Relaxed crystal structures

MnSeO4·H2O (C2/c), relaxed in r2SCAN+U+rVV10:
{"group": "C2/c", "cell": {"a": 7.095, "b": 8.167, "c": 7.818, "beta": 116.88}, "sites": [["Mn", "4c", 0.25, 0.25, 0], ["H", "8f", 0.083, 0.0385, 0.7065], ["Se", "4e", 0, 0.4095, 0.25], ["O", "4e", 0, 0.8906, 0.25], ["O", "8f", 0.0073, 0.2966, 0.0799], ["O", "8f", 0.212, 0.4715, 0.8406]]}

MnO(OH) (Pnma), relaxed in r2SCAN+U+rVV10:
{"group": "Pbnm", "cell": {"a": 4.534, "b": 10.689, "c": 2.876}, "sites": [["Mn", "4c", 0.9493, 0.1402, 0.25], ["O", "4c", 0.3012, 0.8131, 0.25], ["O", "4c", 0.8038, 0.9297, 0.25], ["H", "4c", 0.5977, 0.894, 0.25]]}

MnO(OH) (Cm), relaxed in r2SCAN+U+rVV10:
{"group": "Cm", "cell": {"a": 5.646, "b": 2.882, "c": 4.697, "beta": 106.21}, "sites": [["Mn", "2a", 0, 0, 0], ["O", "2a", 0.4177, 0, 0.2366], ["O", "2a", 0.5929, 0, 0.7879], ["H", "2a", 0.493, 0, 0.4653]]}

KMn2O3(OH) (P-1), relaxed in r2SCAN+U+rVV10:
{"group": "P-1", "cell": {"a": 3.251, "b": 5.227, "c": 10.768, "alpha": 77.11, "beta": 83.01, "gamma": 82.63}, "sites": [["K", "1a", 0, 0, 0], ["K", "1e", 0.5, 0.5, 0], ["Mn", "2i", 0.1382, 0.4704, 0.715], ["Mn", "2i", 0.3555, 0.0174, 0.2876], ["O", "2i", 0.0289, 0.7361, 0.817], ["O", "2i", 0.2064, 0.1958, 0.6223], ["O", "2i", 0.3007, 0.3044, 0.3815], ["O", "2i", 0.4635, 0.7602, 0.1815], ["H", "2i", 0.2611, 0.2609, 0.4802]]}

RbMn2O3(OH) (P-1), relaxed in r2SCAN+U+rVV10:
{"group": "P-1", "cell": {"a": 3.29, "b": 5.288, "c": 11.038, "alpha": 77.25, "beta": 83.02, "gamma": 82.55}, "sites": [["Rb", "1a", 0, 0, 0], ["Rb", "1e", 0.5, 0.5, 0], ["Mn", "2i", 0.1435, 0.474, 0.7086], ["Mn", "2i", 0.3507, 0.0134, 0.2939], ["O", "2i", 0.0323, 0.7405, 0.8071], ["O", "2i", 0.2118, 0.1983, 0.6196], ["O", "2i", 0.2953, 0.3017, 0.3842], ["O", "2i", 0.4589, 0.7552, 0.1915], ["H", "2i", 0.2602, 0.2604, 0.4804]]}

NaMn2O3(OH) (P-1), relaxed in r2SCAN+U+rVV10:
{"group": "P-1", "cell": {"a": 5.63, "b": 5.706, "c": 5.587, "alpha": 74.83, "beta": 103.2, "gamma": 90.48}, "sites": [["Na", "2i", -0.1311, 0.7462, 0.5079], ["Mn", "2i", 0.2362, 0.1215, 0.0326], ["Mn", "2i", 0.2586, 0.6169, 0.0094], ["O", "2i", 0.0868, 0.9226, 0.8147], ["O", "2i", 0.0828, 0.4208, 0.8118], ["O", "2i", 0.429, 0.8167, 0.2343], ["O", "2i", 0.4249, 0.319, 0.2178], ["H", "2i", 0.4374, 0.7651, 0.4186]]}

KMn2O3(OH) (P21/m), relaxed in r2SCAN+U+rVV10:
{"group": "P2_1/m", "cell": {"a": 5.828, "b": 2.892, "c": 10.428, "beta": 94.27}, "sites": [["K", "2e", 0.2529, 0.25, 0.0006], ["O", "2e", 0.9604, 0.25, 0.1808], ["O", "2e", 0.4542, 0.75, 0.1851], ["Mn", "2e", 0.5906, 0.25, 0.2882], ["Mn", "2e", 0.0811, 0.75, 0.2871], ["O", "2e", 0.2375, 0.25, 0.3835], ["O", "2e", 0.7486, 0.75, 0.3792], ["H", "2e", 0.241, 0.25, 0.4854]]}

NaMn2O3(OH) (P-1), relaxed in r2SCAN+U+rVV10:
{"group": "P-1", "cell": {"a": 3.176, "b": 5.15, "c": 10.102, "alpha": 76.79, "beta": 83.35, "gamma": 83.63}, "sites": [["Na", "1a", 0, 0, 0], ["Na", "1e", 0.5, 0.5, 0], ["Mn", "2i", 0.1315, 0.463, 0.7312], ["Mn", "2i", 0.3632, 0.0256, 0.2713], ["O", "2i", 0.0271, 0.7275, 0.8414], ["O", "2i", 0.1995, 0.1912, 0.63], ["O", "2i", 0.3074, 0.3093, 0.374], ["O", "2i", 0.4673, 0.7698, 0.1565], ["H", "2i", 0.2625, 0.2617, 0.4794]]}
